Relaxed crystal structures

NbS3 (P21/m), relaxed in r2SCAN+rVV10:
{"group": "P2_1/m", "cell": {"a": 4.937, "b": 3.344, "c": 9.095, "beta": 96.85}, "sites": [["Nb", "2e", 0.2844, 0.25, 0.6555], ["S", "2e", 0.7619, 0.25, 0.5532], ["S", "2e", 0.4614, 0.25, 0.1716], ["S", "2e", 0.8909, 0.25, 0.1698]]}

Nb4PS9 (P3m1), relaxed in r2SCAN+rVV10:
{"group": "P3m1", "cell": {"a": 6.688, "c": 9.511}, "sites": [["Nb", "3d", 0.8262, 0.1738, 0.2], ["Nb", "1b", "1/3", "2/3", 0.1957], ["S", "3d", 0.1654, 0.8346, 0.0389], ["S", "1c", "2/3", "1/3", 0.0311], ["S", "3d", 0.1654, 0.8346, 0.363], ["S", "1c", "2/3", "1/3", 0.3704], ["P", "1a", 0, 0, 0.5373], ["S", "1a", 0, 0, 0.735]]}

GaNb4S9 (P3m1), relaxed in r2SCAN+rVV10:
{"group": "P3m1", "cell": {"a": 6.687, "c": 9.357}, "sites": [["Nb", "3d", 0.8264, 0.1736, 0.2], ["Nb", "1b", "1/3", "2/3", 0.2068], ["S", "3d", 0.1677, 0.8323, 0.0425], ["S", "1c", "2/3", "1/3", 0.0282], ["S", "3d", 0.161, 0.839, 0.3707], ["S", "1c", "2/3", "1/3", 0.3726], ["Ga", "1a", 0, 0, 0.5381], ["S", "1a", 0, 0, 0.7578]]}

Nb4S9 (R3m), relaxed in r2SCAN+rVV10:
{"group": "R3m", "cell": {"a": 6.707, "c": 22.709}, "sites": [["Nb", "9b", 0.1767, 0.8233, 0], ["Nb", "3a", 0, 0, 0.6679], ["S", "3a", 0, 0, 0.0632], ["S", "3a", 0, 0, 0.1489], ["S", "9b", 0.5006, 0.4994, 0.0702], ["S", "9b", 0.5022, 0.4978, 0.9314], ["S", "3a", 0, 0, 0.9374]]}

Nb4S9 (P3m1), relaxed in r2SCAN+rVV10:
{"group": "P3m1", "cell": {"a": 6.703, "c": 7.669}, "sites": [["Nb", "3d", 0.177, 0.823, 0.25], ["Nb", "1c", "2/3", "1/3", 0.249], ["S", "1a", 0, 0, 0.4388], ["S", "1a", 0, 0, 0.6947], ["S", "3d", 0.5015, 0.4985, 0.4558], ["S", "3d", 0.5016, 0.4984, 0.0437], ["S", "1a", 0, 0, 0.0702]]}

Sc4Nb20S41 (R3m), relaxed in r2SCAN+rVV10:
{"group": "R3m", "cell": {"a": 6.692, "c": 98.983}, "sites": [["Nb", "3a", 0, 0, 0], ["Nb", "3a", 0, 0, 0.0651], ["Nb", "3a", 0, 0, 0.1297], ["Nb", "3a", 0, 0, 0.1943], ["Nb", "3a", 0, 0, 0.2595], ["Nb", "9b", 0.5066, 0.4934, 0.0002], ["Nb", "9b", 0.4944, 0.5056, 0.0651], ["Nb", "9b", 0.5055, 0.4945, 0.1297], ["Nb", "9b", 0.4945, 0.5055, 0.1943], ["Nb", "9b", 0.4947, 0.5053, 0.2593], ["Sc", "3a", 0, 0, 0.0328], ["Sc", "3a", 0, 0, 0.0974], ["Sc", "3a", 0, 0, 0.162], ["Sc", "3a", 0, 0, 0.2265], ["S", "9b", 0.1694, 0.8306, 0.9849], ["S", "9b", 0.1675, 0.8325, 0.016], ["S", "9b", 0.8318, 0.1682, 0.0493], ["S", "9b", 0.8317, 0.1683, 0.0808], ["S", "9b", 0.1683, 0.8317, 0.1139], ["S", "9b", 0.1683, 0.8317, 0.1454], ["S", "9b", 0.8317, 0.1683, 0.1786], ["S", "9b", 0.8316, 0.1684, 0.2101], ["S", "9b", 0.1671, 0.8329, 0.2432], ["S", "9b", 0.1663, 0.8337, 0.2751], ["S", "3a", 0, 0, 0.6507], ["S", "3a", 0, 0, 0.6832], ["S", "3a", 0, 0, 0.3824], ["S", "3a", 0, 0, 0.4144], ["S", "3a", 0, 0, 0.7804], ["S", "3a", 0, 0, 0.8124], ["S", "3a", 0, 0, 0.5116], ["S", "3a", 0, 0, 0.5437], ["S", "3a", 0, 0, 0.911], ["S", "3a", 0, 0, 0.9408], ["S", "3a", 0, 0, 0.9606]]}

CoNb4S9 (Cm), relaxed in r2SCAN+rVV10:
{"group": "Cm", "cell": {"a": 11.599, "b": 6.65, "c": 8.277, "beta": 100.43}, "sites": [["Co", "2a", 0, 0, 0], ["Nb", "2a", 0.0457, 0, 0.3375], ["Nb", "2a", 0.5493, 0, 0.3351], ["Nb", "4b", 0.2872, 0.2546, 0.3323], ["S", "2a", 0.0362, 0, 0.7704], ["S", "2a", 0.1826, 0, 0.1408], ["S", "2a", 0.2349, 0, 0.526], ["S", "2a", 0.6825, 0, 0.1353], ["S", "2a", 0.7347, 0, 0.5292], ["S", "4b", 0.4347, 0.2521, 0.1437], ["S", "4b", 0.4781, 0.2498, 0.5215]]}

CoNb4S9 (Cm), no spin, relaxed in r2SCAN+rVV10:
{"group": "Cm", "cell": {"a": 11.564, "b": 6.657, "c": 8.202, "beta": 98.44}, "sites": [["Co", "2a", 0, 0, 0], ["Nb", "2a", 0.0314, 0, 0.3324], ["Nb", "2a", 0.5377, 0, 0.325], ["Nb", "4b", 0.2755, 0.2573, 0.3229], ["S", "2a", 0.028, 0, 0.7721], ["S", "2a", 0.1743, 0, 0.1351], ["S", "2a", 0.2194, 0, 0.5177], ["S", "2a", 0.6753, 0, 0.1246], ["S", "2a", 0.7171, 0, 0.5216], ["S", "4b", 0.4288, 0.2553, 0.1348], ["S", "4b", 0.4624, 0.2461, 0.5154]]}

Ti2Nb21S43 (R3), relaxed in r2SCAN+rVV10:
{"group": "R3", "cell": {"a": 8.846, "c": 57.088}, "sites": [["Nb", "3a", 0, 0, 0], ["Nb", "3a", 0, 0, 0.1058], ["Nb", "3a", 0, 0, 0.2124], ["Nb", "9b", 0.2811, 0.8477, -0.0002], ["Nb", "9b", 0.7074, 0.1364, -0.0007], ["Nb", "9b", 0.2939, 0.8615, 0.1058], ["Nb", "9b", 0.7159, 0.1512, 0.1059], ["Nb", "9b", 0.2838, 0.8541, 0.2122], ["Nb", "9b", 0.7127, 0.1278, 0.2118], ["Ti", "3a", 0, 0, 0.0529], ["Ti", "3a", 0, 0, 0.1584], ["S", "9b", 0.9527, 0.1956, 0.9737], ["S", "9b", 0.3838, 0.4794, 0.9719], ["S", "9b", 0.9523, 0.1915, 0.0274], ["S", "9b", 0.3836, 0.4778, 0.0272], ["S", "9b", 0.0475, 0.8075, 0.0786], ["S", "9b", 0.6183, 0.5228, 0.0784], ["S", "9b", 0.0478, 0.8078, 0.1331], ["S", "9b", 0.6183, 0.5228, 0.1334], ["S", "9b", 0.9548, 0.1916, 0.1842], ["S", "9b", 0.3821, 0.4803, 0.1846], ["S", "9b", 0.9531, 0.1911, 0.2393], ["S", "9b", 0.3817, 0.4782, 0.2397], ["S", "3a", 0, 0, 0.6387], ["S", "3a", 0, 0, 0.6929], ["S", "3a", 0, 0, 0.4119], ["S", "3a", 0, 0, 0.4664], ["S", "3a", 0, 0, 0.8535], ["S", "3a", 0, 0, 0.903], ["S", "3a", 0, 0, 0.9372]]}

Cs4Nb20S41 (R3m), relaxed in r2SCAN+rVV10:
{"group": "R3m", "cell": {"a": 6.704, "c": 128.584}, "sites": [["Nb", "3a", 0, 0, 0], ["Nb", "3a", 0, 0, 0.4024], ["Nb", "3a", 0, 0, 0.1378], ["Nb", "3a", 0, 0, 0.5399], ["Nb", "3a", 0, 0, 0.2757], ["Nb", "9b", 0.5006, 0.4994, -0.0001], ["Nb", "9b", 0.8274, 0.1726, 0.069], ["Nb", "9b", 0.5059, 0.4941, 0.1377], ["Nb", "9b", 0.8274, 0.1726, 0.2065], ["Nb", "9b", 0.4911, 0.5089, 0.2754], ["Cs", "3a", 0, 0, 0.0348], ["Cs", "3a", 0, 0, 0.4368], ["Cs", "3a", 0, 0, 0.1722], ["Cs", "3a", 0, 0, 0.5742], ["S", "9b", 0.1673, 0.8327, 0.988], ["S", "9b", 0.1673, 0.8327, 0.0121], ["S", "9b", 0.1665, 0.8335, 0.0571], ["S", "9b", 0.1648, 0.8352, 0.0809], ["S", "9b", 0.1668, 0.8332, 0.1259], ["S", "9b", 0.1686, 0.8314, 0.1497], ["S", "9b", 0.1665, 0.8335, 0.1946], ["S", "9b", 0.1647, 0.8353, 0.2184], ["S", "9b", 0.164, 0.836, 0.2632], ["S", "9b", 0.1661, 0.8339, 0.2877], ["S", "3a", 0, 0, 0.6545], ["S", "3a", 0, 0, 0.6789], ["S", "3a", 0, 0, 0.7232], ["S", "3a", 0, 0, 0.7481], ["S", "3a", 0, 0, 0.7919], ["S", "3a", 0, 0, 0.8169], ["S", "3a", 0, 0, 0.8607], ["S", "3a", 0, 0, 0.8856], ["S", "3a", 0, 0, 0.9308], ["S", "3a", 0, 0, 0.9533], ["S", "3a", 0, 0, 0.9685]]}

Nb4S9 (R3m), relaxed in r2SCAN+D4:
{"group": "R3m", "cell": {"a": 6.714, "c": 22.909}, "sites": [["Nb", "9b", 0.1766, 0.8234, 0], ["Nb", "3a", 0, 0, 0.6675], ["S", "3a", 0, 0, 0.0629], ["S", "3a", 0, 0, 0.1478], ["S", "9b", 0.5008, 0.4992, 0.0693], ["S", "9b", 0.502, 0.498, 0.932], ["S", "3a", 0, 0, 0.9381]]}

Cs4Nb20S41 (R3m), relaxed in r2SCAN+rVV10:
{"group": "R3m", "cell": {"a": 6.704, "c": 124.901}, "sites": [["Nb", "3a", 0, 0, 0], ["Nb", "3a", 0, 0, 0.4051], ["Nb", "3a", 0, 0, 0.1428], ["Nb", "3a", 0, 0, 0.5471], ["Nb", "3a", 0, 0, 0.2849], ["Nb", "9b", 0.4918, 0.5082, 0], ["Nb", "9b", 0.8312, 0.1688, 0.0717], ["Nb", "9b", 0.5023, 0.4977, 0.1427], ["Nb", "9b", 0.831, 0.169, 0.2136], ["Nb", "9b", 0.501, 0.499, 0.2847], ["Cs", "3a", 0, 0, 0.0359], ["Cs", "3a", 0, 0, 0.4406], ["Cs", "3a", 0, 0, 0.1783], ["Cs", "3a", 0, 0, 0.5826], ["S", "9b", 0.1651, 0.8349, 0.9875], ["S", "9b", 0.1666, 0.8334, 0.0126], ["S", "9b", 0.1675, 0.8325, 0.0594], ["S", "9b", 0.1657, 0.8343, 0.0841], ["S", "9b", 0.1658, 0.8342, 0.1304], ["S", "9b", 0.1677, 0.8323, 0.1551], ["S", "9b", 0.1676, 0.8324, 0.2013], ["S", "9b", 0.1656, 0.8344, 0.226], ["S", "9b", 0.1655, 0.8345, 0.2723], ["S", "9b", 0.1673, 0.8327, 0.2971], ["S", "3a", 0, 0, 0.6552], ["S", "3a", 0, 0, 0.6786], ["S", "3a", 0, 0, 0.6945], ["S", "3a", 0, 0, 0.7258], ["S", "3a", 0, 0, 0.7509], ["S", "3a", 0, 0, 0.7967], ["S", "3a", 0, 0, 0.8219], ["S", "3a", 0, 0, 0.8677], ["S", "3a", 0, 0, 0.8928], ["S", "3a", 0, 0, 0.9387], ["S", "3a", 0, 0, 0.9637]]}

Cs4Nb20S41 (P3m1), relaxed in r2SCAN+rVV10:
{"group": "P3m1", "cell": {"a": 6.705, "c": 38.688}, "sites": [["Nb", "1a", 0, 0, 0], ["Nb", "3d", 0.4927, 0.5073, 0.0004], ["Nb", "1b", "1/3", "2/3", 0.2299], ["Nb", "3d", 0.8311, 0.1689, 0.2295], ["Nb", "1b", "1/3", "2/3", 0.3846], ["Nb", "3d", 0.8344, 0.1656, 0.3845], ["Nb", "1c", "2/3", "1/3", 0.6145], ["Nb", "3d", 0.1643, 0.8357, 0.6141], ["Nb", "1b", "1/3", "2/3", 0.8442], ["Nb", "3d", 0.8338, 0.1662, 0.8436], ["Cs", "1a", 0, 0, 0.1153], ["Cs", "1b", "1/3", "2/3", 0.1143], ["Cs", "1b", "1/3", "2/3", 0.5], ["Cs", "1c", "2/3", "1/3", 0.729], ["S", "3d", 0.1657, 0.8343, 0.96], ["S", "1c", "2/3", "1/3", 0.9633], ["S", "3d", 0.1655, 0.8345, 0.041], ["S", "1c", "2/3", "1/3", 0.0393], ["S", "1c", "2/3", "1/3", 0.0921], ["S", "3d", 0.1671, 0.8329, 0.1893], ["S", "1c", "2/3", "1/3", 0.1883], ["S", "3d", 0.1662, 0.8338, 0.2691], ["S", "1c", "2/3", "1/3", 0.2695], ["S", "3d", 0.5, 0.5, 0.3448], ["S", "1a", 0, 0, 0.3447], ["S", "3d", 0.5007, 0.4993, 0.4249], ["S", "1a", 0, 0, 0.4253], ["S", "3d", 0.5009, 0.4991, 0.5743], ["S", "1a", 0, 0, 0.5734], ["S", "3d", 0.499, 0.501, 0.6541], ["S", "1a", 0, 0, 0.6547], ["S", "3d", 0.4989, 0.5011, 0.8034], ["S", "1a", 0, 0, 0.8028], ["S", "3d", 0.5007, 0.4993, 0.8836], ["S", "1a", 0, 0, 0.8835]]}
